Relaxed point defects in SiSnMg2P4 (Pc)

Each is one defect in a periodic cell, named by the atoms that it adds and removes. Nearby atoms may have rearranged, and its site needn't be the most stable one. Unless it was free, the lattice is the bulk crystal's, which may come from another functional.

Al in place of one Si atom (AlMg16P32Si7Sn8, charge +1), relaxed in HSE06:
64
Lattice="8.173 -6.8079 -0.0003 8.173 6.8079 -0.0003 -0.0234 0 13.0792" pbc="T T T"
Si 9.19 4.269 0.017
Mg 7.048 0.868 0.121
Sn 11.216 0.821 0.214
P 9.088 -0.681 0.28
P 9.21 -2.084 2.092
P 9.181 4.396 2.271
P 5.077 -2.025 2.448
P 7.008 -5.677 2.488
P 13.363 -2.016 2.487
P 3.207 1.037 2.468
P 6.943 1.055 2.629
P 11.457 1.009 2.685
Mg 11.294 -3.295 3.109
Sn 7.117 -3.24 3.181
Mg 1.009 -0.023 3.207
Si 5.05 0.054 3.286
Si 13.368 0.064 3.319
Sn 7.129 3.447 3.32
Mg 11.273 3.447 3.262
Mg 9.184 0.119 3.473
P 5.073 0.088 5.513
P 13.357 0.095 5.55
P 7.323 -3.302 5.701
P 11.059 -3.312 5.669
P 1.012 0.34 5.74
P 7.302 3.515 5.819
P 11.072 3.531 5.776
P 9.201 0.366 6.005
Si 9.187 -4.335 6.45
Sn 11.311 -0.958 6.517
Mg 5.093 2.394 6.489
Mg 13.272 2.412 6.489
Mg 7.083 -0.963 6.565
Sn 3.032 -0.898 6.554
Si 9.198 2.571 6.55
Mg 7.197 5.891 6.65
P 9.156 -4.372 8.711
P 9.188 2.66 8.796
Mg 9.139 0.19 8.937
P 11.365 -0.989 9.045
P 5.147 2.121 9.014
P 13.21 2.14 9.012
P 6.947 -1.028 9.105
P 3.213 -0.912 9.059
P 15.08 -0.952 9.163
Mg 11.261 -3.428 9.727
Sn 7.088 -3.447 9.76
Si 5.1 0.033 9.794
Mg 0.99 0.1 9.799
Si 13.189 0.057 9.822
Sn 7.081 3.458 9.859
Mg 11.281 3.505 9.875
P 5.122 -0.257 12.014
P 13.116 -0.19 12.056
P 7.179 -3.74 12.222
P 11.256 -3.718 12.222
P 1.017 -0.439 12.313
P 7.319 3.223 12.351
P 10.989 3.163 12.383
Al 9.227 -2.913 12.832
Mg 5.079 -2.557 13.019
Sn 3.097 0.756 13.045
Mg 13.304 -2.482 13.057
Mg 15.241 0.732 13.058

Al in place of one Si atom (AlMg16P32Si7Sn8, atomic moments summing to 0.5 μB), relaxed in HSE06:
64
Lattice="8.173 -6.8079 -0.0003 8.173 6.8079 -0.0003 -0.0234 0 13.0792" pbc="T T T"
Mg 7.149 -5.82 0
Mg 5.089 -2.368 0.017
Al 9.194 -2.438 0.016
Si 9.193 4.402 0.004
P 9.18 4.358 2.262
P 9.185 -2.451 2.36
P 5.115 -2.187 2.543
P 13.266 -2.183 2.524
P 3.237 0.899 2.496
P 11.4 0.909 2.479
P 6.964 0.97 2.514
P 15.132 0.978 2.518
Mg 1 -0.081 3.235
Si 13.275 -0.061 3.244
Sn 7.15 -3.45 3.322
Mg 11.234 -3.497 3.302
Si 5.11 -0.066 3.257
Mg 9.178 -0.093 3.255
Mg 11.245 3.316 3.256
Sn 7.122 3.355 3.273
P 5.115 0.045 5.49
P 13.274 0.037 5.479
P 7.291 -3.406 5.827
P 11.058 -3.377 5.829
P 1.025 0.295 5.772
P 9.196 0.303 5.779
P 7.309 3.428 5.783
P 11.052 3.454 5.784
Si 9.177 -4.396 6.549
Sn 3.068 -0.953 6.52
Mg 7.16 -0.99 6.53
Sn 11.233 -0.964 6.521
Mg 5.106 2.338 6.527
Mg 13.246 2.328 6.514
Si 9.184 2.43 6.523
Mg 7.155 5.833 6.531
P 9.151 -4.364 8.807
P 9.166 2.471 8.782
P 6.956 -0.985 9.045
P 3.22 -0.905 9.033
P 11.383 -0.937 9.031
P 13.226 2.155 9.035
P 15.121 -0.963 9.052
P 5.111 2.158 9.052
Sn 7.073 -3.378 9.784
Mg 11.244 -3.348 9.786
Si 5.11 0.046 9.78
Mg 0.991 0.093 9.782
Mg 9.166 0.112 9.751
Si 13.25 0.05 9.776
Sn 7.115 3.462 9.797
Mg 11.229 3.501 9.787
P 5.128 -0.064 12.022
P 13.26 -0.038 12.017
P 11.133 -3.478 12.291
P 7.204 -3.432 12.268
P 1.026 -0.27 12.32
P 9.189 -0.203 12.256
P 7.298 3.419 12.314
P 11.038 3.408 12.319
Sn 11.216 0.978 13.047
Mg 13.255 -2.357 13.073
Sn 3.094 0.956 13.067
Mg 7.158 1.001 13.077

Al in place of one Si atom (AlMg16P32Si7Sn8, charge -1), relaxed in HSE06:
64
Lattice="8.173 -6.8079 -0.0003 8.173 6.8079 -0.0003 -0.0234 0 13.0792" pbc="T T T"
P 9.177 4.349 2.256
P 9.178 -2.452 2.355
P 5.116 -2.189 2.539
P 13.257 -2.184 2.531
P 3.242 0.896 2.494
P 11.402 0.911 2.484
P 6.963 0.967 2.52
P 15.13 0.967 2.53
Mg 1.006 -0.091 3.224
Mg 9.18 -0.105 3.245
Si 13.269 -0.067 3.249
Mg 11.247 3.313 3.25
Sn 7.151 -3.458 3.313
Mg 11.22 -3.508 3.289
Si 5.108 -0.074 3.257
Sn 7.116 3.35 3.267
P 5.114 0.044 5.495
P 13.269 0.036 5.489
P 7.29 -3.405 5.827
P 11.055 -3.375 5.826
P 1.025 0.298 5.772
P 9.194 0.308 5.78
P 7.31 3.434 5.783
P 11.049 3.459 5.786
Mg 7.161 -0.99 6.545
Sn 11.228 -0.965 6.536
Sn 3.067 -0.95 6.536
Mg 5.106 2.341 6.53
Mg 13.246 2.329 6.523
Si 9.182 2.433 6.536
Mg 7.154 5.838 6.545
Si 9.175 -4.393 6.558
P 9.15 -4.36 8.815
P 9.168 2.471 8.797
P 3.223 -0.903 9.048
P 11.381 -0.94 9.043
P 13.233 2.152 9.042
P 6.956 -0.995 9.058
P 15.114 -0.962 9.066
P 5.114 2.156 9.054
Sn 7.076 -3.384 9.837
Mg 11.248 -3.357 9.814
Si 5.117 0.05 9.803
Mg 0.988 0.096 9.807
Mg 9.163 0.107 9.787
Si 13.244 0.053 9.803
Sn 7.113 3.463 9.824
Mg 11.237 3.499 9.812
P 5.129 -0.078 12.037
P 13.238 -0.066 12.037
P 7.224 -3.489 12.303
P 11.125 -3.501 12.312
P 1.024 -0.29 12.337
P 9.183 -0.216 12.278
P 7.297 3.412 12.333
P 11.058 3.396 12.341
Sn 3.095 0.952 13.05
Sn 11.197 0.98 13.04
Mg 7.119 -5.845 13.072
Mg 5.107 -2.371 13.073
Al 9.173 -2.433 13.074
Mg 13.243 -2.368 13.065
Mg 7.168 1.004 13.066
Si 9.181 4.395 13.066
